Relaxed structures: Fm-3m PbSe(110) on Pca21 ZrO2(110)

3 cells of PbSe(110) on 2 of ZrO2(110), with [1-1-2] along [1-10]; the film is strained by −2.9% and −4.4% in the plane and +3.6% along its normal. The learned potential PET-MAD placed the film on the substrate, for up to three pairs of terminations. DFT then relaxed up to 6 Å on each side of the interface, with the rest of the substrate held and the rest of the film rigid, and the same atoms of each slab alone.

The strained slab of Fm-3m PbSe(110) alone (33 Pb and 33 Se atoms), relaxed in r2SCAN+rVV10:
66
Lattice="0 7.3101 0 -10.1708 0 0 0 0 35.84" pbc="T T F"
Pb -9.736 1.028 6.849
Se -4.617 0.983 6.783
Se -1.227 3.42 6.783
Pb -6.346 3.464 6.848
Se -8.008 5.857 6.783
Pb -2.956 5.902 6.848
Se -8.027 2.224 8.829
Pb -2.938 2.224 8.79
Pb -9.718 4.661 8.79
Se -4.637 4.661 8.828
Pb -6.328 7.097 8.79
Se -1.246 7.098 8.828
Pb -9.725 1.009 11.282
Se -4.644 1.02 11.265
Pb -6.334 3.446 11.282
Se -1.254 3.457 11.265
Se -8.034 5.894 11.265
Pb -2.944 5.883 11.282
Se -8.034 2.235 13.415
Pb -2.949 2.235 13.415
Pb -9.729 4.672 13.415
Se -4.644 4.672 13.415
Pb -6.339 7.108 13.415
Se -1.254 7.108 13.415
Pb -9.729 1.017 15.666
Se -4.644 1.017 15.666
Pb -6.339 3.453 15.666
Se -1.254 3.453 15.666
Se -8.034 5.89 15.666
Pb -2.949 5.89 15.666
Se -8.034 2.235 17.918
Pb -2.949 2.235 17.918
Pb -9.729 4.672 17.918
Se -4.644 4.672 17.918
Pb -6.339 7.108 17.918
Se -1.254 7.108 17.918
Pb -9.729 1.017 20.169
Se -4.644 1.017 20.169
Pb -6.339 3.453 20.169
Se -1.254 3.453 20.169
Se -8.034 5.89 20.169
Pb -2.949 5.89 20.169
Se -8.034 2.235 22.42
Pb -2.949 2.235 22.42
Pb -9.729 4.672 22.42
Se -4.644 4.672 22.42
Pb -6.339 7.108 22.42
Se -1.254 7.108 22.42
Pb -9.728 1.016 24.567
Se -4.644 1.019 24.562
Pb -6.337 3.453 24.567
Se -1.254 3.456 24.562
Se -8.034 5.893 24.562
Pb -2.947 5.89 24.567
Se -8.033 2.234 27.046
Se -4.643 4.671 27.046
Se -1.252 7.107 27.046
Pb -2.946 2.237 27.06
Pb -9.727 4.674 27.06
Pb -6.337 7.111 27.06
Pb -9.736 1.028 29.037
Pb -6.346 3.465 29.037
Pb -2.956 5.902 29.037
Se -4.637 1.011 29.061
Se -1.247 3.448 29.061
Se -8.027 5.885 29.061

The interface (80 O, 33 Pb, 33 Se and 40 Zr atoms), relaxed in r2SCAN+rVV10:
186
Lattice="0 7.3101 0 -10.1708 0 0 0 0 56" pbc="T T F"
O -7.349 5.507 6.857
O -2.263 5.507 6.857
Zr -7.817 3.627 7.624
Zr -2.732 3.627 7.624
O -6.318 1.583 7.727
O -1.233 1.583 7.727
O -8.8 1.667 7.745
O -3.714 1.667 7.745
Zr -7.548 7.285 7.788
Zr -2.463 7.285 7.788
O -9.598 4.38 7.888
O -4.513 4.38 7.888
O -8.927 6.842 9.245
O -3.842 6.842 9.245
O -7.006 4.057 9.328
O -1.921 4.057 9.328
Zr -10.154 1.344 9.363
Zr -5.069 1.344 9.363
O -6.351 6.774 9.421
O -1.265 6.774 9.421
Zr -10.163 5.056 9.683
Zr -5.078 5.056 9.683
O -9.506 3.089 10.206
O -4.421 3.089 10.206
O -6.958 1.618 10.572
O -1.873 1.618 10.572
Zr -7.651 6.98 11.16
Zr -2.566 6.98 11.16
Zr -7.636 3.383 11.289
Zr -2.551 3.383 11.289
O -8.896 5.254 11.397
O -3.811 5.254 11.397
O -9.47 0.701 11.466
O -4.384 0.701 11.466
O -6.359 5.104 11.512
O -1.274 5.104 11.512
O -8.899 3.077 12.928
O -3.814 3.077 12.928
O -6.919 0.184 12.961
O -1.833 0.184 12.961
O -6.357 2.944 13.056
O -1.271 2.944 13.056
Zr -10.163 4.796 13.183
Zr -5.077 4.796 13.183
Zr -10.163 1.261 13.307
Zr -5.077 1.261 13.307
O -9.462 6.601 13.82
O -4.376 6.601 13.82
O -6.919 5.098 14.272
O -1.833 5.098 14.272
Zr -7.62 3.129 14.784
Zr -2.534 3.129 14.784
Zr -7.62 6.904 14.909
Zr -2.534 6.904 14.909
O -8.899 1.446 15.035
O -3.814 1.446 15.035
O -9.462 4.205 15.13
O -4.376 4.205 15.13
O -6.357 1.312 15.163
O -1.271 1.312 15.163
O -6.919 3.693 16.613
O -1.833 3.693 16.613
O -8.899 6.585 16.58
O -3.814 6.585 16.58
O -6.357 6.452 16.708
O -1.271 6.452 16.708
Zr -10.163 0.994 16.835
Zr -5.077 0.994 16.835
Zr -10.163 4.769 16.96
Zr -5.077 4.769 16.96
O -9.462 2.799 17.472
O -4.376 2.799 17.472
O -6.919 1.297 17.924
O -1.833 1.297 17.924
Zr -7.62 6.637 18.436
Zr -2.534 6.637 18.436
Zr -7.62 3.102 18.561
Zr -2.534 3.102 18.561
O -8.899 4.954 18.687
O -3.814 4.954 18.687
O -9.462 0.403 18.782
O -4.376 0.403 18.782
O -6.357 4.821 18.815
O -1.271 4.821 18.815
O -8.896 2.755 20.212
O -3.812 2.811 20.23
O -6.934 7.174 20.265
O -1.817 7.19 20.287
O -6.358 2.633 20.37
O -1.275 2.68 20.358
Zr -10.124 4.483 20.443
Zr -5.112 4.512 20.476
Zr -5.141 0.911 20.567
Zr -10.156 0.965 20.615
O -9.491 6.312 21.138
O -4.355 6.272 21.098
O -6.95 4.812 21.558
O -1.636 4.791 21.798
Zr -7.572 2.838 22.142
Zr -2.609 2.851 22.079
O -3.845 1.127 22.288
Zr -2.521 6.646 22.283
O -8.915 1.156 22.399
O -9.389 3.911 22.373
O -4.446 3.866 22.411
Zr -7.705 6.527 22.373
O -6.409 0.953 22.476
O -1.313 1.156 22.527
O -3.858 6.256 23.823
Zr -5.056 0.532 23.931
O -6.802 3.383 23.871
Zr -0.371 4.485 23.861
O -1.309 6.379 23.939
O -2.239 3.565 23.957
O -6.341 6.144 24.044
O -9 6.286 23.968
Zr -0.005 0.691 24.104
Zr -5.148 4.428 24.204
O -10.077 2.677 24.736
O -4.513 2.126 24.978
Pb -2.576 2.591 26.19
Se -0.615 0.081 26.811
Se -4.19 4.912 26.787
Se -7.478 2.472 26.947
Pb -9.13 4.86 26.939
Pb -5.835 0.198 27.11
Pb -9.231 1.34 28.918
Se -4.044 1.29 28.948
Se -0.686 3.769 28.918
Se -7.508 6.133 28.932
Pb -2.361 6.174 28.897
Pb -5.783 3.67 28.958
Se -0.743 0.037 31.275
Pb -5.76 0.086 31.312
Se -7.474 2.497 31.319
Pb -2.384 2.526 31.283
Pb -9.212 4.913 31.279
Se -4.058 4.958 31.277
Pb -9.171 1.282 33.466
Se -4.085 1.282 33.466
Pb -5.78 3.718 33.466
Se -0.695 3.718 33.466
Se -7.476 6.155 33.466
Pb -2.39 6.155 33.466
Pb -5.78 0.063 35.717
Se -0.695 0.063 35.717
Se -7.476 2.5 35.717
Pb -2.39 2.5 35.717
Pb -9.171 4.936 35.717
Se -4.085 4.936 35.717
Pb -9.171 1.282 37.969
Se -4.085 1.282 37.969
Pb -5.78 3.718 37.969
Se -0.695 3.718 37.969
Se -7.476 6.155 37.969
Pb -2.39 6.155 37.969
Pb -5.78 0.063 40.22
Se -0.695 0.063 40.22
Se -7.476 2.5 40.22
Pb -2.39 2.5 40.22
Pb -9.171 4.936 40.22
Se -4.085 4.936 40.22
Pb -9.171 1.282 42.471
Se -4.085 1.282 42.471
Pb -5.78 3.718 42.471
Se -0.695 3.718 42.471
Se -7.476 6.155 42.471
Pb -2.39 6.155 42.471
Pb -5.779 0.063 44.618
Se -0.695 0.066 44.613
Se -7.476 2.502 44.613
Pb -2.389 2.499 44.618
Pb -9.169 4.936 44.618
Se -4.086 4.939 44.613
Pb -9.168 1.284 47.111
Se -4.084 1.28 47.097
Pb -5.778 3.72 47.111
Se -0.694 3.717 47.097
Se -7.474 6.154 47.097
Pb -2.388 6.157 47.111
Pb -5.787 0.075 49.088
Se -0.688 0.057 49.113
Se -7.469 2.494 49.113
Pb -2.397 2.511 49.088
Pb -9.178 4.948 49.088
Se -4.079 4.931 49.113
